Relaxed structures from a DFT study of the aqueous equilibrium [Zr(H2O)8]⁴⁺ + F⁻ ⇌ [ZrF(H2O)7]³⁺ + H2O

They can include metastable forms and fragments. Learned potentials proposed many of the starting structures.

A dissolved species (1 F, 14 H, 7 O and 1 Zr atoms, charge +3, singlet), relaxed in B3LYP-D4 in a continuum of water:
23
pbc="F F F"
Zr 0.132 0.334 -0.176
F 1.03 1.691 -1.25
O -1.355 -1.344 -0.221
O -1.586 1.069 -1.485
O 0.005 -0.58 1.951
O 1.85 -1.062 -0.031
O 1.547 1.397 1.218
O 0.374 -0.64 -2.224
O -1.15 1.721 1.009
H -1.847 -1.597 -1.022
H -1.242 -2.145 0.319
H -1.523 0.777 -2.411
H -2.504 0.896 -1.209
H -0.843 -0.502 2.42
H 0.313 -1.492 2.087
H 1.889 -1.904 -0.517
H 2.373 -1.163 0.783
H 2.323 1.857 0.855
H 1.801 0.997 2.067
H 0.246 -1.6 -2.322
H 1.167 -0.409 -2.739
H -0.881 1.973 1.91
H -2.122 1.727 0.988

A dissolved species (1 F, 16 H, 8 O and 1 Zr atoms, charge +3, singlet), relaxed in B3LYP-D4 in a continuum of water:
26
pbc="F F F"
Zr -0.145 -0.166 -0.094
F -1.447 -1.589 -0.52
O 1.659 0.887 -1.061
O -1.106 1.022 -1.76
O 0.44 -1.04 -2.188
O 1.64 0.21 1.421
O -2.337 0.579 0.432
O -0.652 -0.922 2.005
O 1.123 -2.059 0.166
O -0.215 1.897 0.886
H 1.698 0.982 -2.027
H 1.966 1.731 -0.688
H -0.584 1.376 -2.499
H -1.776 1.684 -1.52
H -0.18 -1.73 -2.479
H 1.331 -1.419 -2.292
H 2.534 0.048 1.077
H 1.597 -0.243 2.28
H -2.971 -0.158 0.411
H -2.458 1.019 1.29
H -0.845 -0.244 2.677
H -1.397 -1.547 2.033
H 0.807 -2.861 -0.284
H 1.359 -2.328 1.069
H -0.672 2.63 0.44
H 0.629 2.24 1.225

A dissolved species (1 F, 12 H, 6 O and 1 Zr atoms, charge +3, singlet), relaxed in B3LYP-D4 in a continuum of water:
20
pbc="F F F"
Zr 0.056 -0.215 0.314
F -0.461 -1.227 1.868
O 1.349 -1.138 -1.228
O -0.299 1.106 -1.487
O -1.925 0.706 0.787
O 2.054 -0.575 1.234
O 0.594 1.757 1.134
O -1.339 -1.527 -0.827
H 1.081 -1.17 -2.164
H 1.869 -1.942 -1.043
H -0.9 0.827 -2.2
H -0.381 2.071 -1.398
H -2.547 0.295 1.412
H -2.444 1.189 0.122
H 2.873 -0.272 0.8
H 2.18 -0.473 2.194
H 0.01 2.534 1.078
H 1.514 2.07 1.204
H -1.037 -2.332 -1.284
H -2.248 -1.683 -0.516

A dissolved species (1 F, 14 H, 7 O and 1 Zr atoms, charge +3, singlet), relaxed in B3LYP-D4 in a continuum of water:
23
pbc="F F F"
Zr -0.094 -0.299 -0.244
F -0.805 -1.901 -1.1
O 1.262 0.564 -1.784
O 1.639 -1.726 -0.409
O 1.698 0.525 0.95
O -2.246 -0.327 0.487
O -0.569 1.813 0.354
O -1.353 0.549 -1.945
O -0.124 -1.356 1.722
H 1.631 0.595 1.917
H 1.464 -2.675 -0.531
H -1.422 2.239 0.159
H -2.312 0.426 -1.839
H -2.666 -1.188 0.659
H 2.218 0.388 -1.759
H -0.747 -1.115 2.429
H 0.697 -1.663 2.144
H 2.409 -1.635 0.178
H -2.52 0.269 1.205
H 2.122 1.342 0.637
H -0.195 2.243 1.142
H -1.229 1.467 -2.243
H 1.142 1.466 -2.13

A dissolved species with 12 outer waters (1 F, 38 H, 19 O and 1 Zr atoms, charge +3, singlet), relaxed in B3LYP-D4 in a continuum of water:
59
pbc="F F F"
Zr 0.427 1.225 -0.544
F 1.661 2.4 -1.559
O -1.515 0.082 -0.735
O -0.953 2.519 -1.819
O 0.184 -0.036 1.298
O 2.203 -0.12 -0.465
O 1.809 2.191 1.009
O 0.507 0.113 -2.504
O -0.8 2.501 0.788
H -1.981 0.143 -1.583
H -1.562 -0.882 -0.443
H -0.978 2.333 -2.797
H -1.883 2.624 -1.514
H -0.705 -0.032 1.746
H 0.503 -0.974 1.289
H 2.162 -1.034 -0.851
H 2.737 -0.193 0.377
H 2.724 2.329 0.721
H 1.85 1.809 1.915
H 0.123 -0.804 -2.533
H 1.403 0.063 -2.949
H -0.712 2.448 1.788
H -1.756 2.62 0.572
O 2.047 1.17 3.598
H 2.59 1.652 4.243
H 1.724 0.384 4.067
O 0.827 -2.649 1.158
H 1.133 -3.217 1.881
H 1.403 -2.832 0.38
O -3.248 2.791 -0.328
H -3.756 3.616 -0.272
H -3.9 2.075 -0.267
O -0.81 1.77 -4.387
H -0.378 0.976 -4.012
H -1.637 1.45 -4.779
O -0.638 2.28 3.42
H -1.185 1.476 3.493
H 0.276 1.969 3.58
O -1.639 -2.455 -0.054
H -0.815 -2.641 0.452
H -2.369 -2.539 0.601
O -2.227 0.04 2.503
H -2.689 -0.826 2.416
H -2.75 0.649 1.958
O 3.692 -0.325 1.74
H 3.766 -1.244 2.039
H 3.221 0.141 2.461
O 2.028 -2.672 -1.289
H 1.243 -2.75 -1.879
H 2.755 -3.149 -1.716
O -0.39 -2.434 -2.538
H -0.763 -2.84 -3.335
H -1.026 -2.601 -1.81
O -3.496 -2.398 2.012
H -4.444 -2.319 1.817
H -3.433 -3.108 2.671
O 2.875 0.033 -3.71
H 2.992 -0.742 -4.283
H 3.57 -0.053 -3.037

A dissolved species with 12 outer waters (1 F, 38 H, 19 O and 1 Zr atoms, charge +3, singlet), relaxed in B3LYP-D4 in a continuum of water:
59
pbc="F F F"
Zr 0.251 0.742 -0.239
F 1.396 1.996 -1.312
O -1.372 -0.747 -0.319
O -1.24 1.601 -1.731
O -0.035 -0.117 1.881
O 1.872 -0.754 0.065
O 1.625 1.779 1.258
O 0.576 -0.318 -2.198
O -1.003 2.282 0.768
H -1.835 -1.025 -1.156
H -1.333 -1.534 0.294
H -1.331 1.181 -2.622
H -2.15 1.82 -1.426
H -0.439 0.453 2.577
H -0.361 -1.044 1.972
H 1.655 -1.713 -0.124
H 2.325 -0.733 0.943
H 2.278 2.426 0.879
H 2.129 1.181 1.857
H 0.366 -1.274 -2.348
H 1.438 -0.119 -2.648
H -0.992 2.295 1.765
H -1.947 2.392 0.491
O 3.022 -0.235 2.485
H 2.687 -0.68 3.28
H 3.987 -0.21 2.584
O -0.859 -2.637 1.449
H -0.148 -3.102 0.955
H -1.464 -3.316 1.836
O -2.531 -4.514 2.526
H -3.446 -4.443 2.209
H -2.605 -4.456 3.492
O -2.54 -1.583 -2.57
H -3.479 -1.824 -2.585
H -2.415 -0.869 -3.239
O 2.866 0.59 -3.276
H 2.777 1.347 -2.669
H 3.676 0.138 -2.991
O -1.777 0.5 -4.174
H -2.392 1.02 -4.716
H -1.038 0.278 -4.763
O -0.882 1.941 3.402
H -0.097 2.377 3.827
H -1.64 2.075 3.99
O 1.392 3.114 4.283
H 1.923 3.045 3.472
H 1.885 2.599 4.941
O 1.151 -3.289 -0.313
H 0.69 -3.304 -1.187
H 1.823 -3.986 -0.344
O -0.166 -2.898 -2.653
H -1.119 -2.649 -2.703
H 0.066 -3.28 -3.513
O 3.237 3.555 0.042
H 2.879 3.237 -0.806
H 4.182 3.337 0.015
O -3.458 2.378 -0.352
H -4.139 1.758 -0.045
H -3.917 3.217 -0.517

A dissolved species with 12 outer waters (1 F, 40 H, 20 O and 1 Zr atoms, charge +3, singlet), relaxed in B3LYP-D4 in a continuum of water:
62
pbc="F F F"
Zr -0.481 -0.798 -0.756
F -1.709 -2.275 -1.305
O 1.203 0.497 -1.713
O -1.6 0.446 -2.326
O 0.15 -1.465 -2.881
O 1.369 -0.44 0.611
O -2.707 -0.335 -0.088
O -0.823 -1.773 1.278
O 0.847 -2.684 -0.609
O -0.619 1.251 0.3
H 1.008 0.906 -2.588
H 1.567 1.202 -1.136
H -1.048 0.819 -3.054
H -2.108 1.202 -1.955
H -0.302 -2.291 -3.116
H 1.123 -1.632 -3.017
H 2.219 -0.835 0.3
H 1.313 -0.516 1.583
H -3.132 -1.141 0.27
H -3.005 0.395 0.506
H -0.436 -1.368 2.089
H -1.73 -2.102 1.492
H 0.894 -3.389 -1.31
H 0.725 -3.127 0.245
H -1.279 1.871 -0.108
H 0.24 1.755 0.311
O -1.386 1.519 2.966
H -1.092 1.419 2.032
H -0.934 2.341 3.276
O 1.263 -4.401 -2.623
H 1.737 -5.211 -2.38
H 1.953 -3.784 -2.951
O -3.408 -2.556 1.451
H -3.949 -2.417 2.245
H -3.608 -3.458 1.154
O 0.239 1.481 -4.068
H 0.228 2.429 -4.272
H 0.444 1.034 -4.905
O 0.537 -0.372 3.247
H -0.196 0.284 3.376
H 0.673 -0.822 4.095
O 2.756 -2.1 -3.073
H 3.166 -1.825 -2.22
H 3.33 -1.756 -3.774
O -3.702 1.722 1.458
H -3.051 1.758 2.196
H -4.57 1.573 1.861
O 3.686 -1.381 -0.522
H 4.084 -2.156 -0.093
H 4.384 -0.707 -0.509
O -2.599 2.635 -0.895
H -2.533 3.58 -1.1
H -3.207 2.551 -0.128
O 1.762 2.474 0.207
H 2.061 2.333 1.139
H 1.749 3.433 0.066
O 0.194 3.624 3.79
H 0.143 4.426 3.247
H 1.007 3.159 3.486
O 2.232 1.963 2.865
H 1.812 1.101 3.072
H 3.114 1.931 3.266

A dissolved species with 12 outer waters (1 F, 40 H, 20 O and 1 Zr atoms, charge +3, singlet), relaxed in B3LYP-D4 in a continuum of water:
62
pbc="F F F"
Zr -0.605 0.138 -0.455
F -1.995 -1.139 -1.172
O 1.284 1.159 -1.263
O -1.378 1.446 -2.174
O 0.137 -0.714 -2.526
O 1.115 0.225 1.112
O -2.772 0.997 -0.026
O -1.299 -0.606 1.569
O 0.332 -1.976 -0.142
O -0.588 2.171 0.588
H 1.25 1.454 -2.202
H 1.614 1.935 -0.739
H -0.719 1.668 -2.873
H -1.753 2.305 -1.871
H -0.434 -1.447 -2.806
H 1.055 -1.076 -2.503
H 2.041 0.052 0.788
H 0.986 -0.432 1.825
H -3.46 0.296 -0.121
H -2.879 1.328 0.893
H -1.724 0.09 2.124
H -1.959 -1.362 1.548
H -0.219 -2.729 -0.483
H 0.613 -2.206 0.783
H -1.139 2.863 0.148
H 0.307 2.569 0.702
O 1.952 3.164 0.396
H 2.831 2.867 0.757
H 2.086 4.052 0.035
O -3.164 -2.484 1.572
H -2.901 -3.285 1.093
H -3.822 -2.038 0.99
O 3.987 -2.526 2.164
H 4.333 -3.35 1.785
H 4.526 -2.367 2.955
O 4.311 2.138 1.168
H 4.46 2.083 2.125
H 4.158 1.208 0.877
O 1.25 -2.27 2.362
H 0.835 -2.833 3.033
H 2.216 -2.465 2.385
O 3.635 -0.414 0.371
H 3.846 -1.149 0.99
H 3.457 -0.846 -0.492
O -4.8 -0.902 -0.022
H -5.052 -1.276 -0.882
H -5.63 -0.588 0.369
O -1.349 -3.752 -1.279
H -1.819 -4.39 -0.722
H -1.933 -2.969 -1.332
O -2.73 1.426 2.727
H -2.279 2.189 3.12
H -3.46 1.215 3.329
O -2.087 3.832 -0.98
H -3.004 4.037 -0.739
H -1.712 4.664 -1.311
O 0.756 2.049 -3.796
H 0.935 2.972 -4.038
H 0.963 1.525 -4.586
O 2.55 -1.804 -1.806
H 1.903 -2.125 -1.139
H 2.939 -2.597 -2.205
